Relaxed structures: Sc7Co2Se2

In Sc7Co2Se2, one Sc atom in 21 (next to 3 Se) was replaced by V or Bi. All runs used one cell of 33 atoms, in which the atoms and the lattice relaxed.

V substituting for Sc (next to 3 Se) in Sc7Co2Se2 (Imm2), 1 in 21, spin-polarized, relaxed in r2SCAN:
{"group": "Imm2", "cell": {"a": 10.644, "b": 13.938, "c": 8.565}, "sites": [["Co", "4d", 0, 0.2401, 0.0732], ["Co", "8e", 0.1668, 0.2632, 0.5676], ["Sc", "4c", 0.1668, 0.5, 0.5008], ["Sc", "4d", 0, 0.1269, 0.5836], ["Sc", "4d", 0, 0.315, 0.3763], ["Sc", "4d", 0, 0.3594, 0.7373], ["Sc", "8e", 0.1633, 0.1845, 0.8778], ["Sc", "8e", 0.1657, 0.1411, 0.2369], ["Sc", "8e", 0.1684, 0.3731, 0.0895], ["Se", "2a", 0, 0, 0.3327], ["Se", "2b", 0, 0.5, 0.245], ["Se", "4c", 0.1624, 0, 0.7507], ["Se", "4c", 0.1672, 0.5, 0.8408], ["V", "2a", 0, 0, 0.0074]]}

V substituting for Sc (next to 3 Se) in Sc7Co2Se2 (Imm2), 1 in 21, spin-polarized, relaxed in PBEsol:
{"group": "Imm2", "cell": {"a": 10.522, "b": 13.846, "c": 8.384}, "sites": [["Co", "4d", 0, 0.2409, 0.0743], ["Co", "8e", 0.1661, 0.2629, 0.5676], ["Sc", "4c", 0.17, 0.5, 0.5015], ["Sc", "4d", 0, 0.1248, 0.5818], ["Sc", "4d", 0, 0.3164, 0.3757], ["Sc", "4d", 0, 0.3582, 0.7404], ["Sc", "8e", 0.162, 0.183, 0.8784], ["Sc", "8e", 0.166, 0.1421, 0.2389], ["Sc", "8e", 0.1692, 0.3743, 0.0897], ["Se", "2a", 0, 0, 0.3219], ["Se", "2b", 0, 0.5, 0.2452], ["Se", "4c", 0.1599, 0, 0.753], ["Se", "4c", 0.1671, 0.5, 0.8388], ["V", "2a", 0, 0, 0.0008]]}

Bi substituting for Sc (next to 3 Se) in Sc7Co2Se2 (Imm2), 1 in 21, relaxed in r2SCAN:
{"group": "Imm2", "cell": {"a": 10.592, "b": 13.555, "c": 9.082}, "sites": [["Bi", "2a", 0, 0, 0.9738], ["Co", "4d", 0, 0.235, 0.9161], ["Co", "8e", 0.1733, 0.2776, 0.4413], ["Sc", "4c", 0.1645, 0.5, 0.4937], ["Sc", "4d", 0, 0.1332, 0.4134], ["Sc", "4d", 0, 0.3141, 0.6256], ["Sc", "4d", 0, 0.3589, 0.2715], ["Sc", "8e", 0.1592, 0.177, 0.1203], ["Sc", "8e", 0.165, 0.3684, 0.9167], ["Sc", "8e", 0.1659, 0.1398, 0.7553], ["Se", "2a", 0, 0, 0.6218], ["Se", "2b", 0, 0.5, 0.7526], ["Se", "4c", 0.165, 0.5, 0.1593], ["Se", "4c", 0.178, 0, 0.2806]]}

Bi substituting for Sc (next to 3 Se) in Sc7Co2Se2 (Imm2), 1 in 21, relaxed in PBEsol:
{"group": "Imm2", "cell": {"a": 10.478, "b": 13.587, "c": 8.82}, "sites": [["Bi", "2a", 0, 0, 0.9791], ["Co", "4d", 0, 0.2356, 0.9226], ["Co", "8e", 0.1726, 0.2716, 0.4336], ["Sc", "4c", 0.1659, 0.5, 0.497], ["Sc", "4d", 0, 0.1307, 0.411], ["Sc", "4d", 0, 0.3151, 0.6222], ["Sc", "4d", 0, 0.3582, 0.2673], ["Sc", "8e", 0.1632, 0.371, 0.917], ["Sc", "8e", 0.1634, 0.1793, 0.1236], ["Sc", "8e", 0.1651, 0.1407, 0.7551], ["Se", "2a", 0, 0, 0.6268], ["Se", "2b", 0, 0.5, 0.7514], ["Se", "4c", 0.1659, 0.5, 0.1647], ["Se", "4c", 0.1782, 0, 0.2794]]}
